Crystal record: Pt8Zn4SiGe3 (Cm)

Pt8Zn4SiGe3 was modelled from Pt2GaSi (P21/m; itself a constructed crystal) by replacing Ga by Zn, then replacing 75% of the Si by Ge in an ordered pattern.

r2SCAN: meta-GGA DFT (VASP), gave the structure
PBEsol: plane-wave DFT (GPAW), relaxed for itself
MACE-MPA-0: machine-learned potential, relaxed for itself

Computing times, on virtual CPUs of a shared Intel Xeon server
Method | k-points | One run
r2SCAN (VASP) | 5×5×5 | not given
PBEsol (GPAW) | 5×5×5 | 4.2 min on 8 CPUs
MACE-MPA-0 | n/a | under 1 s on 1 CPU
One run is the wall time to compute the 16-atom cell from scratch, at fixed geometry with those k-points, plus any analysis of its bands, orbitals and charges, which differs between methods.

The density of states is a broadened average over interpolated bands, and can be 20% or more from the value at the Fermi level itself.

data_Pt8Zn4SiGe3
_symmetry_space_group_name_H-M 'Cm'
_symmetry_Int_Tables_number 8
_cell_length_a 10.958
_cell_length_b 7.509
_cell_length_c 8.449
_cell_angle_alpha 90
_cell_angle_beta 130.27
_cell_angle_gamma 90
loop_
_atom_site_label
_atom_site_fract_x
_atom_site_fract_y
_atom_site_fract_z
Ge1 0.2115 0.2506 0.9026
Si1 0.5383 0 0.0963
Ge2 0.0388 0 0.0986
Zn1 0.301 0.2457 0.5752
Zn2 0.9565 0 0.4242
Zn3 0.4413 0 0.4245
Pt1 0.4947 0.2374 0.2459
Pt2 0.7527 0 0.7462
Pt3 0.2616 0 0.7622
Pt4 0.2305 0.2618 0.2166
Pt5 0.0144 0 0.776
Pt6 0.5209 0 0.7912

Formation energy (eV/atom): r2SCAN gives −0.524, PBEsol gives −0.475, MACE-MPA-0 gives −0.501
Volume per atom (Å³): r2SCAN gives 16.58, PBEsol gives 15.96, MACE-MPA-0 gives 16.57
Bulk modulus (GPa): MACE-MPA-0 gives 100
Density of states within 0.4 eV of E_F (states/eV per atom): r2SCAN gives 0.28, PBEsol gives 0.34

It has no band gap in r2SCAN, and the states at the Fermi level are mainly Pt d and Pt p.

At 0 K, MACE-MPA-0 finds no imaginary vibration in a supercell of 64 atoms.